Relaxed structures: P4/nmm LaOCl(001) on R-3m KErS2(10-14)

2 cells of LaOCl(001) on 1 of KErS2(10-14), with [100] along [1-210]; the film is strained by +4.9% and −2.9% in the plane and −0.8% along its normal. The learned potential PET-MAD placed the film on the substrate, for up to three pairs of terminations. DFT then relaxed up to 6 Å on each side of the interface, with the rest of the substrate held and the rest of the film rigid, and the same atoms of each slab alone.

The interface (12 Cl, 7 Er, 7 K, 12 La, 12 O and 14 S atoms), relaxed in r2SCAN+rVV10:
64
Lattice="3.9795 0 0 0 8.597 0 0 0 53.76" pbc="T T F"
K 0.006 6.032 7.271
S 1.993 8.497 7.267
S 1.992 3.563 7.625
Er 0 1.643 7.66
S 0.001 1.759 10.309
Er 1.989 3.681 10.377
K 1.992 7.913 10.379
S 0 5.531 10.555
S 1.99 3.672 13.159
K 0 1.228 13.345
Er 0 5.527 13.345
S 1.99 7.382 13.531
S 0 5.514 16.072
K 1.99 3.071 16.258
Er 1.99 7.369 16.258
S 0 0.627 16.444
S 1.99 7.356 18.985
Er 0 0.614 19.171
K 0 4.913 19.171
S 1.99 2.469 19.357
S 0 0.62 21.888
Er 1.99 2.468 22.105
K 1.99 6.776 22.142
S 0 4.344 22.269
S 1.99 2.462 24.826
K 0.001 8.589 24.895
Er 0 4.343 24.957
S 1.989 6.109 25.428
Cl 3.978 3.974 27.656
Cl 3.977 8.537 27.757
La 1.988 6.283 28.877
La 1.988 1.959 29.014
O 1.988 4.141 30.13
O 3.978 6.263 30.096
O 3.978 1.985 30.222
O 1.988 8.405 30.173
La 3.978 4.148 31.352
La 3.978 8.4 31.364
Cl 1.988 1.975 32.68
Cl 1.988 6.273 32.68
Cl 3.978 4.124 34.468
Cl 3.978 8.422 34.468
La 1.988 1.976 35.791
La 1.988 6.274 35.791
O 3.977 1.976 37.005
O 1.988 4.125 36.979
O 3.977 6.274 37.005
O 1.988 8.423 36.979
La 3.978 4.125 38.192
La 3.978 8.423 38.192
Cl 1.988 1.975 39.516
Cl 1.988 6.273 39.516
Cl 3.978 4.124 41.303
Cl 3.978 8.422 41.303
La 1.99 1.977 42.645
La 1.99 6.275 42.645
O 1.991 4.124 43.832
O 1.991 8.423 43.832
O 0.002 1.976 43.851
O 0.002 6.275 43.851
La 3.979 4.122 45.042
La 3.979 8.421 45.042
Cl 1.983 1.975 46.442
Cl 1.983 6.274 46.442

The strained slab of P4/nmm LaOCl(001) alone (12 Cl, 12 La and 12 O atoms), relaxed in r2SCAN+rVV10:
36
Lattice="3.9795 0 0 0 8.597 0 0 0 32" pbc="T T F"
Cl 3.975 4.136 6.576
Cl 3.975 8.435 6.576
La 1.985 1.988 7.962
La 1.985 6.287 7.962
O 3.976 1.988 9.171
O 1.986 4.137 9.157
O 3.976 6.286 9.171
O 1.986 8.436 9.157
La 3.975 4.138 10.365
La 3.975 8.436 10.365
Cl 1.985 1.987 11.691
Cl 1.985 6.286 11.691
Cl 3.975 4.137 13.478
Cl 3.975 8.435 13.478
La 1.985 1.988 14.801
La 1.985 6.287 14.801
O 3.975 1.988 16.015
O 1.985 4.138 15.989
O 3.975 6.287 16.015
O 1.985 8.436 15.989
La 3.975 4.138 17.203
La 3.975 8.436 17.203
Cl 1.985 1.987 18.526
Cl 1.985 6.286 18.526
Cl 3.975 4.137 20.314
Cl 3.975 8.435 20.314
La 1.987 1.99 21.656
La 1.987 6.288 21.656
O 1.988 4.137 22.843
O 1.988 8.435 22.843
O 3.979 1.989 22.861
O 3.979 6.287 22.861
La 3.976 4.135 24.052
La 3.976 8.434 24.052
Cl 1.98 1.988 25.452
Cl 1.98 6.286 25.452
